Relaxed structures: Mg4ZrN4

Biaxial strain was applied to Mg4ZrN4 in the (001) plane. Positive strain is tensile. Indices refer to the conventional cell of the ordered crystal (P-43m). The atoms and the rest of the lattice relaxed, so that the only stress is the imposed one.

Mg4ZrN4 (P-43m), relaxed in PBE (VASP):
{"group": "P-43m", "cell": {"a": 4.941}, "sites": [["Mg", "1a", 0, 0, 0], ["Mg", "3d", 0, 0, 0.5], ["N", "4e", 0.2457, 0.2457, 0.2457], ["Zr", "1b", 0.5, 0.5, 0.5]]}

Mg4ZrN4 (P-43m), +0.5% biaxial strain in the (001) plane, relaxed in PBE (VASP):
{"group": "P-42m", "cell": {"a": 4.966, "c": 4.925}, "sites": [["Mg", "1a", 0, 0, 0], ["Mg", "1c", 0, 0, 0.5], ["Mg", "2e", 0, 0.5, 0], ["N", "4n", 0.2457, 0.2457, 0.2457], ["Zr", "1b", 0.5, 0.5, 0.5]]}

Mg4ZrN4 (P-43m), +1% biaxial strain in the (001) plane, relaxed in PBE (VASP):
{"group": "P-42m", "cell": {"a": 4.991, "c": 4.909}, "sites": [["Mg", "1a", 0, 0, 0], ["Mg", "1c", 0, 0, 0.5], ["Mg", "2e", 0, 0.5, 0], ["N", "4n", 0.2458, 0.2458, 0.2458], ["Zr", "1b", 0.5, 0.5, 0.5]]}

Mg4ZrN4 (P-43m), +1.5% biaxial strain in the (001) plane, relaxed in PBE (VASP):
{"group": "P-42m", "cell": {"a": 5.015, "c": 4.892}, "sites": [["Mg", "1a", 0, 0, 0], ["Mg", "1c", 0, 0, 0.5], ["Mg", "2e", 0, 0.5, 0], ["N", "4n", 0.2458, 0.2458, 0.2458], ["Zr", "1b", 0.5, 0.5, 0.5]]}

Mg4ZrN4 (P-43m), +1.5% biaxial strain in the (001) plane, other dimensions held, relaxed in PBE (VASP):
{"group": "P-42m", "cell": {"a": 5.015, "c": 4.941}, "sites": [["Mg", "1a", 0, 0, 0], ["Mg", "1c", 0, 0, 0.5], ["Mg", "2e", 0, 0.5, 0], ["N", "4n", 0.2459, 0.2459, 0.2459], ["Zr", "1b", 0.5, 0.5, 0.5]]}
